Relaxed surfaces of NaPb8Li6Cl24 (C2)

Miller indices refer to the conventional cell with roughly a = 12.7 Å, b = 25.3 Å, c = 14.4 Å, beta = 112.2°. A slab's termination, or an adsorbate's site, needn't be the most stable one. Unless it was free, the lattice is the bulk crystal's, which may come from another functional.

A (100) slab (96 Cl, 24 Li, 4 Na and 32 Pb atoms), relaxed in r2SCAN with the first 60 atoms held:
156
Lattice="14.4567 0 0 0 25.4217 0 0 0 24.8795" pbc="T T F"
Cl 2.208 10.598 10.808
Cl 9.466 23.268 10.808
Cl 9.676 6.331 10.95
Cl 2.233 6.568 10.886
Cl 13.098 8.563 10.945
Cl 13.007 12.271 10.902
Cl 5.867 12.822 10.937
Cl 2.309 14.761 10.939
Cl 9.471 19.157 10.86
Cl 9.526 1.958 10.967
Cl 2.317 2.058 10.959
Cl 5.918 4.235 10.997
Cl 13.097 4.306 10.978
Cl 9.931 10.38 10.951
Cl 9.554 15.135 10.952
Cl 6.012 16.872 10.983
Cl 13.214 16.876 11.034
Cl 6.072 21.227 10.974
Cl 13.219 0.004 11.14
Cl 6.071 8.495 11.07
Cl 2.34 18.84 11.057
Cl 13.012 21.196 11.098
Cl 2.396 23.487 11.1
Cl 6.067 25.396 11.066
Li 8.423 25.313 11.302
Li 8.464 8.238 11.371
Li 1.198 16.805 11.447
Li 1.186 0.076 11.515
Li 1.157 8.602 11.507
Li 8.312 17.13 11.479
Li 5.866 4.094 13.432
Li 13.209 4.419 13.401
Li 5.878 12.787 13.365
Li 5.907 21.312 13.372
Li 13.057 20.949 13.509
Li 13.098 12.603 13.577
Cl 8.302 12.715 13.74
Cl 8.307 4.165 13.845
Cl 4.724 6.129 13.823
Cl 8.509 8.485 13.781
Cl 4.668 10.777 13.779
Cl 0.997 12.686 13.814
Cl 0.993 21.206 13.81
Cl 1.197 0.111 13.942
Cl 4.755 2.05 13.94
Cl 11.967 2.424 13.927
Cl 1.052 4.161 13.896
Cl 0.992 8.516 13.905
Cl 11.995 14.669 13.912
Cl 4.747 14.769 13.92
Cl 1.146 16.946 13.882
Cl 8.423 17.017 13.901
Cl 11.845 19.042 13.93
Cl 8.423 21.274 13.934
Cl 11.59 23.091 13.929
Cl 12.05 6.447 14.02
Cl 4.831 19.279 13.993
Cl 8.514 24.982 13.978
Cl 12.054 10.557 14.072
Cl 4.856 23.309 14.071
Li 8.351 0.058 7.717
Cl 10.714 0.017 7.815
Cl 3.437 8.503 7.848
Li 1.232 17.154 7.849
Cl 7.226 18.79 7.835
Cl 7.15 23.477 7.76
Cl 3.495 25.419 7.819
Li 1.158 -0.002 7.926
Cl 14.448 2.022 7.919
Cl 7.208 2.063 7.869
Cl 14.321 6.346 7.941
Li 8.394 8.598 7.88
Cl 14.433 15.156 7.899
Cl 3.526 16.885 7.919
Cl 10.771 16.854 7.869
Cl 10.945 21.177 7.859
Cl 10.85 4.227 7.954
Cl 3.619 4.275 7.967
Cl 7.296 6.566 7.975
Cl 10.861 8.54 7.993
Cl 14.085 10.295 7.967
Cl 7.31 10.635 8.048
Cl 11.014 12.191 8.035
Cl 3.627 12.766 7.972
Cl 7.27 14.706 7.965
Li 8.37 16.774 8.017
Cl 0.037 19.159 8.012
Cl 3.48 21.21 8.045
Li 1.11 8.236 8.056
Cl 0.088 23.342 8.062
Pb 8.354 21.171 9.148
Pb 1.275 12.925 9.309
Pb 4.765 2.018 9.437
Pb 1.099 4.273 9.431
Pb 8.498 4.282 9.425
Na 11.982 6.301 9.418
Na 4.759 14.931 9.432
Pb 4.764 23.426 9.432
Pb 11.995 23.464 9.421
Pb 11.977 2.082 9.457
Pb 4.751 6.473 9.472
Pb 12.002 10.31 9.466
Pb 4.73 10.534 9.454
Pb 12.017 14.996 9.476
Pb 4.769 18.785 9.464
Pb 11.981 19.054 9.458
Pb 8.311 12.881 9.639
Pb 1.254 21.202 9.702
Pb 13.21 0.17 15.241
Pb 5.81 8.491 15.177
Na 2.305 2.22 15.448
Pb 9.504 2.285 15.403
Pb 2.295 6.074 15.416
Pb 9.539 6.343 15.421
Pb 2.3 10.715 15.447
Pb 2.299 14.729 15.442
Pb 9.543 14.793 15.422
Pb 5.965 16.984 15.449
Pb 2.313 19.184 15.407
Pb 9.519 23.021 15.413
Pb 2.334 23.245 15.426
Pb 9.526 10.754 15.458
Pb 13.022 16.993 15.454
Na 9.539 19.012 15.462
Pb 5.789 0.214 15.571
Pb 13.167 8.461 15.731
Cl 3.584 8.499 16.834
Cl 6.976 10.631 16.817
Li 5.954 20.946 16.824
Cl 14.211 23.346 16.831
Cl 10.507 24.902 16.845
Cl 3.437 0.055 16.907
Cl 14.251 1.995 16.915
Li 13.15 4.063 16.863
Cl 7.027 6.449 16.867
Cl 10.671 16.938 16.925
Cl 3.445 16.986 16.912
Cl 7.2 19.057 16.939
Cl 14.224 19.277 16.904
Cl 10.66 21.251 16.886
Cl 7.436 23.005 16.912
Cl 7.088 2.446 16.98
Cl 10.75 4.143 17.01
Cl 3.538 4.174 16.961
Li 5.832 4.444 17.03
Cl 14.295 6.079 17.044
Cl 10.576 8.466 17.021
Li 5.906 12.709 16.954
Cl 7.073 14.733 16.961
Cl 14.313 14.773 17.011
Cl 3.627 21.214 17.032
Li 13.127 21.309 16.999
Cl 14.371 10.766 17.119
Cl 3.569 12.708 17.06
Cl 10.806 12.728 17.064
Li 13.17 12.768 17.163

A (20-1) slab (96 Cl, 24 Li, 4 Na and 32 Pb atoms), relaxed in r2SCAN with the first 56 atoms held:
156
Lattice="18.462 0 0 0.9594 18.437 0 0 0 28.9111" pbc="T T F"
Li 5.247 11.075 11.865
Cl 18.536 3.413 12.432
Cl 3.772 9.318 12.443
Cl 10.119 12.306 12.406
Cl 0.809 12.51 12.409
Cl 12.415 0.099 12.498
Cl 9.605 3.305 12.495
Cl 6.451 6.277 12.466
Cl 15.851 6.41 12.478
Cl 13.04 9.409 12.522
Cl 7.017 15.39 12.489
Cl 16.427 15.56 12.492
Cl 4.063 18.169 12.601
Pb 2.849 3.001 13.084
Pb 9.696 15.127 13.29
Pb 15.765 9.098 13.486
Cl 12.07 5.632 13.839
Cl 9.01 8.559 13.894
Cl 5.563 2.368 13.978
Cl 14.934 2.394 13.986
Cl 6.179 11.804 13.984
Cl 3.258 14.901 14.014
Cl 19.241 17.66 14.013
Cl 9.339 17.922 14.037
Cl 2.805 5.49 14.051
Cl 18.517 8.504 14.142
Cl 12.523 14.725 14.065
Cl 15.368 11.922 14.157
Li 7.265 7.002 14.636
Li 1.417 13.205 14.63
Li 13.264 0.711 14.702
Pb 17.537 2.256 14.851
Pb 14.79 5.149 14.851
Pb 11.688 8.417 14.851
Pb 8.943 11.309 14.851
Na 5.968 14.442 14.851
Pb 3.262 17.293 14.851
Li 0.84 6.443 15
Li 6.481 0.486 15.072
Li 13.331 12.76 15.066
Cl 7.997 4.925 15.545
Cl 11.247 1.601 15.559
Cl 5.345 7.911 15.637
Cl 2.066 1.355 15.689
Cl 17.535 4.863 15.715
Cl 2.318 11.257 15.664
Cl 8.592 14.095 15.717
Cl 18.047 14.219 15.723
Cl 15.073 17.136 15.651
Cl 5.651 17.172 15.687
Cl 11.685 11.099 15.808
Cl 14.45 7.891 15.862
Pb 10.796 4.381 16.216
Pb 5.091 10.756 16.412
Pb 17.556 16.963 16.617
Cl 1.495 7.259 17.204
Cl 2.852 14.366 7.41
Cl 9.441 7.99 7.454
Cl 14.608 2.325 7.633
Cl 5.79 11.163 7.553
Cl 18.262 17.506 7.587
Cl 11.627 5.264 7.866
Pb 5.517 14.122 8.443
Pb 2.478 17.275 8.424
Pb 8.343 11.141 8.549
Li 16.795 15.95 8.557
Pb 17.298 1.939 8.68
Na 14.431 4.868 8.732
Cl 13.908 7.764 8.714
Li 4.277 9.722 8.715
Li 9.963 3.771 8.83
Pb 11.469 7.647 8.876
Cl 2.113 10.475 9.015
Cl 17.38 13.718 8.982
Cl 10.622 1.595 9.107
Cl 14.67 16.682 9.081
Cl 7.846 4.657 9.159
Cl 4.977 7.525 9.182
Cl 17.028 4.614 9.277
Cl 8.223 13.632 9.295
Cl 5.226 16.685 9.398
Cl 11.272 10.124 9.453
Cl 1.42 1.229 9.668
Pb 1.618 13.208 9.7
Pb 13.397 1.109 9.835
Pb 7.439 7.267 10.158
Cl 1.478 16.073 10.603
Cl 4.474 13.036 10.652
Cl 13.684 12.965 10.737
Cl 6.843 0.679 10.783
Cl 16.213 0.717 10.85
Cl 4.093 3.945 10.825
Cl 1.166 6.865 10.824
Cl 7.257 10.199 10.783
Cl 10.875 16.223 10.817
Cl 13.32 3.72 10.864
Cl 16.644 10 10.946
Cl 10.618 6.782 11.026
Li 17.781 5.456 11.359
Li 6.282 17.318 11.458
Pb 9.586 0.498 11.691
Pb 6.736 3.375 11.679
Na 3.747 6.639 11.691
Pb 1.111 9.428 11.69
Li 12.164 11.402 11.654
Pb 16.382 12.778 11.67
Pb 13.631 15.703 11.653
Li 18.11 17.09 11.805
Li 11.505 4.457 11.971
Cl 17.011 10.303 17.141
Cl 2.369 16.518 17.106
Cl 13.495 4.176 17.212
Cl 10.58 7.18 17.185
Cl 4.924 13.458 17.2
Cl 16.297 1.346 17.294
Cl 7.901 10.283 17.29
Cl 7.124 1.097 17.386
Cl 13.97 13.459 17.373
Cl 4.456 4.001 17.504
Cl 11.27 16.328 17.491
Li 2.787 14.012 17.722
Li 9.257 14.946 17.845
Li 2.66 2.437 17.891
Li 8.544 8.112 17.871
Li 14.174 2.078 17.99
Li 15.515 8.493 17.993
Pb 10.219 0.586 18.133
Pb 16.833 13.079 18.1
Na 13.983 16.232 18.113
Pb 7.258 3.988 18.233
Pb 4.34 6.868 18.186
Pb 1.168 10.119 18.166
Cl 0.741 3.585 18.471
Cl 7.339 16.116 18.532
Cl 16.342 6.381 18.614
Cl 10.059 3.561 18.775
Cl 12.82 0.454 18.925
Cl 4.026 9.645 18.896
Cl 16.64 15.861 18.879
Cl 7.064 6.74 19.041
Cl 1.142 12.896 18.952
Cl 10.294 13.571 19.448
Cl 3.63 1.155 19.532
Pb 0.347 6.031 19.502
Cl 14.18 9.667 19.456
Pb 6.297 0.013 19.827
Pb 12.997 12.607 19.803
Li 11.078 15.753 19.956
Li 4.253 3.426 20.105
Cl 18.251 9.142 20.397
Cl 3.343 5.609 20.493
Li 16.144 10.206 20.481
Cl 10.063 17.903 20.509
Cl 13.255 15.179 20.575
Cl 6.501 2.987 20.687
Cl 15.848 12.522 20.677
